Relaxed structures from a DFT study of Mg on Si's site next to P on Si's site in SiO2 (P3221)

They can include metastable forms, forms that only their symmetry keeps from distorting, and reference structures, such as a clean host or a free molecule. Many lattices were held, and may come from another functional. Learned potentials proposed many of the starting structures, and made any amorphous part.

A supercell with the defect (1 Mg, 48 O, 1 P and 22 Si atoms, charge -1), relaxed in r2SCAN:
72
Lattice="0 -8.5203 -5.416 0 8.5203 -5.416 9.8384 0 -5.416" pbc="T T T"
Si 8.723 1.947 -14.391
O 8.213 0.593 -13.72
O 6.331 -1.189 -13.317
O 8.8 3.144 -13.321
Si 9.765 4.27 -12.659
Si 9.663 -4.25 -12.645
Si 7.21 -0.056 -12.615
O 8.749 -3.113 -11.963
O 6.261 1.093 -11.996
O 8.843 5.431 -12.023
O 5.674 3.573 -11.504
O 8.15 -0.622 -11.426
O 3.149 -0.446 -11.293
Si 8.774 6.549 -10.852
Si 8.693 -1.999 -10.793
Si 3.698 -1.91 -10.783
Si 6.155 2.202 -10.808
O 2.761 2.412 -10.291
O 5.205 -1.69 -10.163
O 7.637 2.468 -10.211
O 7.625 -6.153 -10.126
O 0.277 1.726 -9.731
O 5.159 1.668 -9.665
O 7.768 6.104 -9.702
O 7.678 -2.47 -9.626
O 2.819 -2.409 -9.486
Si 8.662 2.028 -9.051
Si 6.256 6.192 -9.087
Si 1.312 -2.261 -8.977
Si 6.201 -2.208 -9.018
Si 3.658 1.863 -9.027
O 3.078 0.393 -8.578
O 5.774 4.789 -8.63
O 0.744 -3.672 -8.423
O 8.127 0.661 -8.378
O 5.731 -3.596 -8.345
O 3.87 -5.378 -7.955
O 8.725 3.125 -7.867
O 6.289 -1.099 -7.823
O 3.57 2.772 -7.767
O 1.242 -1.229 -7.731
Si 2.264 -0.06 -7.263
Mg 4.61 4.238 -7.266
Si 4.777 -4.255 -7.224
Si 7.263 0.008 -7.196
O 1.294 -7.329 -6.699
O 3.836 -3.134 -6.557
O 1.335 1.087 -6.599
O 3.588 5.622 -6.56
O 6.325 1.14 -6.448
O 0.755 -4.864 -6.056
O 3.281 -0.604 -6.122
O 8.268 -0.579 -6.091
O 0.818 3.616 -6.071
O 5.754 3.532 -5.832
Si 1.291 -6.272 -5.474
Si 1.32 2.217 -5.452
Si 3.829 -1.963 -5.434
P 6.217 2.227 -5.339
O 5.3 -1.673 -4.849
O 2.782 2.38 -4.787
O 0.396 6.783 -4.793
O 0.312 -1.759 -4.733
O 2.812 -2.421 -4.265
O 0.282 1.779 -4.281
O 5.279 1.628 -4.241
Si 1.366 -2.242 -3.595
Si 3.778 1.95 -3.608
O 0.859 -3.651 -2.994
O 3.313 0.591 -2.898
O 1.396 -1.129 -2.427
Si 2.31 0.015 -1.75

A supercell with the defect (1 Mg, 48 O, 1 P and 22 Si atoms, charge -1), relaxed in HSE06:
72
Lattice="0 -8.5203 -5.416 0 8.5203 -5.416 9.8384 0 -5.416" pbc="T T T"
Si 8.723 1.952 -14.389
O 8.223 0.606 -13.705
O 6.343 -1.179 -13.33
O 8.815 3.153 -13.331
Si 9.777 4.271 -12.66
Si 9.665 -4.252 -12.644
Si 7.22 -0.057 -12.614
O 8.752 -3.126 -11.95
O 6.271 1.081 -11.987
O 8.856 5.425 -12.019
O 5.679 3.558 -11.514
O 8.155 -0.636 -11.434
O 3.152 -0.46 -11.301
Si 8.773 6.544 -10.856
Si 8.689 -2.007 -10.791
Si 3.691 -1.918 -10.777
Si 6.152 2.193 -10.809
O 2.748 2.413 -10.282
O 5.191 -1.695 -10.151
O 7.624 2.466 -10.202
O 7.613 -6.155 -10.108
O 0.264 1.724 -9.744
O 5.146 1.666 -9.677
O 7.753 6.103 -9.722
O 7.666 -2.47 -9.632
O 2.805 -2.402 -9.485
Si 8.658 2.034 -9.052
Si 6.253 6.201 -9.092
Si 1.302 -2.253 -8.973
Si 6.198 -2.204 -9.016
Si 3.654 1.865 -9.028
O 3.074 0.4 -8.574
O 5.773 4.805 -8.625
O 0.741 -3.659 -8.414
O 8.132 0.673 -8.37
O 5.738 -3.585 -8.331
O 3.88 -5.368 -7.965
O 8.728 3.135 -7.877
O 6.297 -1.09 -7.833
O 3.581 2.772 -7.772
O 1.238 -1.218 -7.734
Si 2.267 -0.06 -7.263
Mg 4.614 4.238 -7.267
Si 4.785 -4.257 -7.223
Si 7.27 0.009 -7.198
O 1.303 -7.337 -6.694
O 1.347 1.082 -6.588
O 3.846 -3.147 -6.546
O 3.589 5.605 -6.54
O 6.337 1.132 -6.439
O 0.757 -4.876 -6.067
O 3.283 -0.619 -6.136
O 8.273 -0.589 -6.104
O 0.823 3.608 -6.078
O 5.767 3.523 -5.843
Si 1.287 -6.278 -5.476
Si 3.827 -1.968 -5.436
Si 1.317 2.215 -5.45
P 6.217 2.222 -5.339
O 5.289 -1.668 -4.844
O 2.77 2.383 -4.774
O 0.382 6.785 -4.783
O 0.3 -1.765 -4.722
O 2.803 -2.42 -4.276
O 5.266 1.631 -4.254
O 0.269 1.783 -4.291
Si 1.365 -2.238 -3.597
Si 3.776 1.957 -3.608
O 0.87 -3.642 -2.986
O 3.32 0.604 -2.888
O 1.408 -1.12 -2.44
Si 2.318 0.016 -1.751

A supercell with the defect (1 Mg, 48 O, 1 P and 22 Si atoms, charge -1), relaxed in PBEsol:
72
Lattice="0 -8.5203 -5.416 0 8.5203 -5.416 9.8384 0 -5.416" pbc="T T T"
Si 8.724 1.942 -14.394
O 8.203 0.574 -13.742
O 6.314 -1.21 -13.295
O 8.781 3.136 -13.306
Si 9.756 4.272 -12.659
Si 9.658 -4.25 -12.644
Si 7.201 -0.058 -12.614
O 8.731 -3.101 -11.981
O 6.245 1.104 -12.008
O 8.827 5.446 -12.038
O 5.676 3.593 -11.489
O 8.152 -0.598 -11.411
O 3.146 -0.425 -11.277
Si 8.698 -1.991 -10.795
Si 3.697 -1.906 -10.791
Si 6.159 2.209 -10.803
Si 8.777 6.555 -10.847
O 2.782 2.428 -10.299
O 7.645 -6.138 -10.151
O 5.219 -1.685 -10.186
O 7.656 2.478 -10.223
O 0.296 1.717 -9.717
O 7.788 6.091 -9.677
O 7.695 -2.477 -9.612
O 5.176 1.66 -9.644
O 2.839 -2.425 -9.478
Si 6.259 6.179 -9.084
Si 1.319 -2.269 -8.978
Si 6.202 -2.214 -9.023
Si 3.66 1.856 -9.02
Si 8.669 2.02 -9.049
O 3.076 0.37 -8.594
O 5.765 4.763 -8.647
O 0.742 -3.693 -8.442
O 5.728 -3.617 -8.364
O 8.126 0.638 -8.394
O 3.849 -5.389 -7.934
O 6.269 -1.111 -7.81
O 8.712 3.11 -7.846
O 1.236 -1.246 -7.713
O 3.553 2.751 -7.74
Si 2.262 -0.061 -7.262
Mg 4.591 4.239 -7.273
Si 4.769 -4.254 -7.224
Si 7.253 0.007 -7.195
O 1.286 -7.31 -6.716
O 3.822 -3.12 -6.57
O 1.313 1.093 -6.615
O 3.565 5.639 -6.588
O 6.306 1.156 -6.47
O 3.282 -0.581 -6.102
O 8.259 -0.559 -6.068
O 0.814 3.635 -6.055
O 0.756 -4.84 -6.037
O 5.742 3.558 -5.823
Si 1.299 -6.262 -5.472
Si 1.324 2.222 -5.455
Si 3.838 -1.954 -5.43
P 6.217 2.242 -5.344
O 5.323 -1.661 -4.861
O 0.333 -1.752 -4.751
O 2.801 2.392 -4.805
O 0.415 6.795 -4.805
O 0.302 1.768 -4.264
O 2.835 -2.428 -4.244
O 5.297 1.624 -4.225
Si 1.371 -2.246 -3.593
Si 3.781 1.945 -3.608
O 0.858 -3.669 -3.009
O 3.313 0.568 -2.916
O 1.372 -1.133 -2.413
Si 2.303 0.017 -1.749

A supercell with the defect (1 Mg, 48 O, 1 P and 22 Si atoms, charge -1), relaxed in RPBE:
72
Lattice="0 -8.5203 -5.416 0 8.5203 -5.416 9.8384 0 -5.416" pbc="T T T"
Si 8.73 1.932 -14.392
O 8.199 0.553 -13.755
O 6.286 -1.216 -13.274
O 8.75 3.124 -13.292
Si 9.73 4.27 -12.654
Si 9.653 -4.252 -12.642
Si 7.19 -0.058 -12.611
O 8.711 -3.099 -11.993
O 6.234 1.117 -12.016
O 8.789 5.449 -12.042
O 5.682 3.615 -11.474
O 8.148 -0.587 -11.4
O 3.159 -0.419 -11.289
Si 8.699 -1.99 -10.797
Si 3.699 -1.912 -10.803
Si 6.171 2.221 -10.799
Si 8.773 6.564 -10.846
O 2.805 2.441 -10.306
O 7.676 -6.141 -10.179
O 5.236 -1.699 -10.213
O 7.683 2.491 -10.239
O 0.322 1.714 -9.692
O 7.806 6.1 -9.652
O 7.711 -2.49 -9.598
O 5.202 1.664 -9.623
O 2.849 -2.437 -9.477
Si 6.263 6.174 -9.076
Si 1.321 -2.275 -8.985
Si 6.204 -2.226 -9.029
Si 3.672 1.86 -9.014
Si 8.678 2.012 -9.048
O 3.093 0.366 -8.586
O 5.788 4.746 -8.648
O 0.743 -3.707 -8.45
O 5.726 -3.635 -8.374
O 8.125 0.618 -8.414
O 3.832 -5.4 -7.915
O 6.248 -1.116 -7.811
O 8.702 3.096 -7.831
O 1.228 -1.246 -7.718
O 3.541 2.76 -7.736
Si 2.257 -0.059 -7.258
Mg 4.594 4.244 -7.274
Si 4.763 -4.255 -7.22
Si 7.24 0.009 -7.204
O 1.282 -7.302 -6.716
O 3.804 -3.115 -6.577
O 1.298 1.1 -6.62
O 3.537 5.633 -6.6
O 6.284 1.177 -6.498
O 3.271 -0.572 -6.08
O 8.247 -0.542 -6.061
O 0.759 -4.823 -6.022
O 0.798 3.65 -6.04
O 5.762 3.591 -5.807
Si 1.31 -6.252 -5.465
Si 1.326 2.231 -5.453
Si 3.833 -1.956 -5.422
P 6.228 2.257 -5.35
O 5.33 -1.664 -4.863
O 0.348 -1.749 -4.771
O 2.816 2.418 -4.82
O 0.426 6.798 -4.824
O 2.844 -2.452 -4.224
O 5.314 1.63 -4.218
O 0.325 1.757 -4.244
Si 1.367 -2.254 -3.592
Si 3.783 1.947 -3.613
O 0.837 -3.681 -3.014
O 3.306 0.556 -2.942
O 1.349 -1.133 -2.411
Si 2.298 0.018 -1.758
